Relaxed structures from a DFT study of N on O's site in amorphous Ga-Zn oxide (Ga:Zn = 2:1)

They can include metastable forms and reference structures, such as a clean host or a free molecule. Learned potentials proposed many of the starting structures, and made any amorphous part.

A periodic cell (Ga48NO95Zn24, charge -1), relaxed in HSE06:
168
Lattice="12.8389 0 0 0 12.8389 0 0 0 12.8389" pbc="T T T"
O 1.432 3.989 0.041
Zn 9.285 7.807 0.061
O 11.223 10.742 0.205
Ga 12.445 3.95 0.29
Zn 4.467 8.205 0.254
O 11.849 2.17 0.417
O 0.696 12.519 0.434
O 5.23 12.248 0.544
O 4.755 6.311 0.591
O 5.894 9.512 0.672
O 6.912 4.591 0.776
Ga 10.085 1.4 0.882
Zn 3.364 11.35 0.902
O 9.229 12.504 0.933
Zn 2.72 2.809 0.971
O 7.688 7.582 1.201
Ga 7.258 2.847 1.335
O 3.165 9.261 1.258
Ga 11.953 6.652 1.413
O 10.771 8.046 1.416
Ga 12.809 0.97 1.495
O 9.043 2.714 1.661
Ga 1.412 8.844 1.683
O 11.696 4.842 1.76
Ga 11.304 9.795 1.765
Ga 7.384 5.951 1.97
O 0.77 7.118 2.132
Ga 7.014 9.042 2.135
O 1.325 1.971 2.182
O 3.936 3.81 2.174
Ga 4.375 5.617 2.21
O 11.204 0.764 2.427
O 0.196 10.11 2.383
O 7.408 10.864 2.384
Zn 5.793 11.95 2.503
Ga 8.97 11.777 2.634
Zn 10.132 4.052 2.663
O 9.002 5.639 2.767
O 3.852 11.549 2.826
O 6.423 2.405 2.94
O 10.21 10.512 3.032
O 5.977 5.85 3.134
Zn 3.926 9.542 3.089
O 3.3 6.525 3.33
Ga 1.546 6.094 3.495
O 5.65 8.913 3.475
Ga 4.786 2.996 3.61
O 8.738 0.373 3.814
Ga 1.755 2.531 3.846
O 2.172 9.237 3.776
O 8.175 8.344 3.899
O 1.336 4.356 4.03
Ga 10.451 1.246 4.067
O 3.45 1.739 4.059
Ga 0.949 10.611 4.074
O 5.708 0.075 4.172
Ga 9.174 6.793 4.183
Ga 7.121 1.233 4.31
O 10.132 3.003 4.268
Ga 3.609 12.691 4.317
O 1.658 12.286 4.399
O 10.801 7.583 4.475
Zn 10.468 9.541 4.728
Zn 5.11 6.026 4.875
Ga 6.757 8.821 4.942
O 0.869 6.864 5.014
O 4.902 4.071 5.077
O 12.365 10.279 5.194
O 0.756 2.293 5.343
Zn 2.374 8.058 5.334
O 11.365 0.437 5.381
Zn 8.902 3.629 5.606
O 8.642 5.645 5.554
Ga 11.984 6.758 5.633
Zn 0.425 0.413 5.684
O 7.316 2.388 5.69
Ga 0.46 4.083 5.772
O 6.391 7.32 6.033
O 6.757 10.295 6.01
N 11.722 5.004 6.107
O 3.761 6.881 6.082
O 3.932 12.125 6.125
O 9.727 10.469 6.199
Zn 10.639 12.022 6.518
Zn 5.754 3.277 6.594
O 1.781 9.354 6.569
Ga 0.012 9.576 6.816
Ga 7.899 6.574 6.94
Ga 5.377 11.162 6.867
O 1.739 4.402 7.119
O 11.893 7.996 7.08
Ga 3.116 5.636 7.249
Zn 5.01 7.937 7.288
O 8.867 8.076 7.301
Zn 8.279 10.023 7.292
O 1.187 0.095 7.423
O 9.514 3.396 7.471
Ga 3.001 0.04 7.559
O 4.58 9.716 7.641
Ga 10.904 4.59 7.731
O 4.351 4.417 7.857
O 3.774 1.604 8.003
Zn 2.694 9.754 8.104
Ga 10.46 7.819 8.209
O 5.946 12.334 8.169
O 12.804 10.548 8.326
O 6.479 2.98 8.426
Zn 2.847 3.185 8.419
O 7.492 5.588 8.392
O 10.889 12.275 8.379
O 2.249 6.556 8.595
Ga 8.291 2.896 8.726
Zn 5.505 1.338 8.827
O 12.344 4.105 8.776
O 10.2 6.07 8.8
Ga 0.836 5.388 9.044
O 4.91 6.956 8.953
O 2.783 11.622 9.024
Zn 5.782 4.852 9.059
O 7.801 10.491 9.125
Ga 0.871 12.133 9.127
O 8.355 1.159 9.441
O 10.409 9.167 9.496
Ga 11.351 10.806 9.528
Ga 10.043 0.451 9.624
Zn 0.094 2.467 9.666
O 11.068 1.935 9.85
Ga 6.557 11.728 9.816
O 1.827 3.976 9.923
O 2.598 9.1 9.932
Ga 8.569 5.868 9.983
O 12.68 6.69 9.968
Ga 3.321 7.391 10.007
O 7.813 7.757 10.039
O 1.121 0.918 10.079
O 8.822 3.962 10.196
Ga 6.088 7.38 10.347
Ga 8.689 9.364 10.258
O 5.718 0.634 10.622
Ga 3.454 10.614 10.554
O 12.828 11.277 10.63
O 10.121 11.773 10.699
O 6.476 5.59 10.848
O 5.283 10.711 10.775
Ga 10.181 3.014 11.032
Ga 11.369 6.011 11.066
O 4.701 8.065 11.224
Zn 7.659 1.058 11.415
O 2.427 6.484 11.365
Ga 2.517 4.651 11.525
O 9.643 6.478 11.467
O 11.451 4.203 11.559
Zn 0.827 7.624 11.555
O 7.558 11.824 11.601
Zn 1.874 0.431 11.77
O 4.206 4.007 11.753
O 9.412 1.682 12.003
O 2.659 11.417 11.965
O 8.868 9.556 12.074
Ga 5.014 0.991 12.324
Ga 9.499 11.31 12.347
Ga 5.567 5.017 12.357
Ga 0.159 10.929 12.418
Ga 6.164 10.931 12.443
O 12.434 6.42 12.528
O 3.299 1.387 12.672
O 6.517 1.934 12.802
O 0.724 9.168 12.752
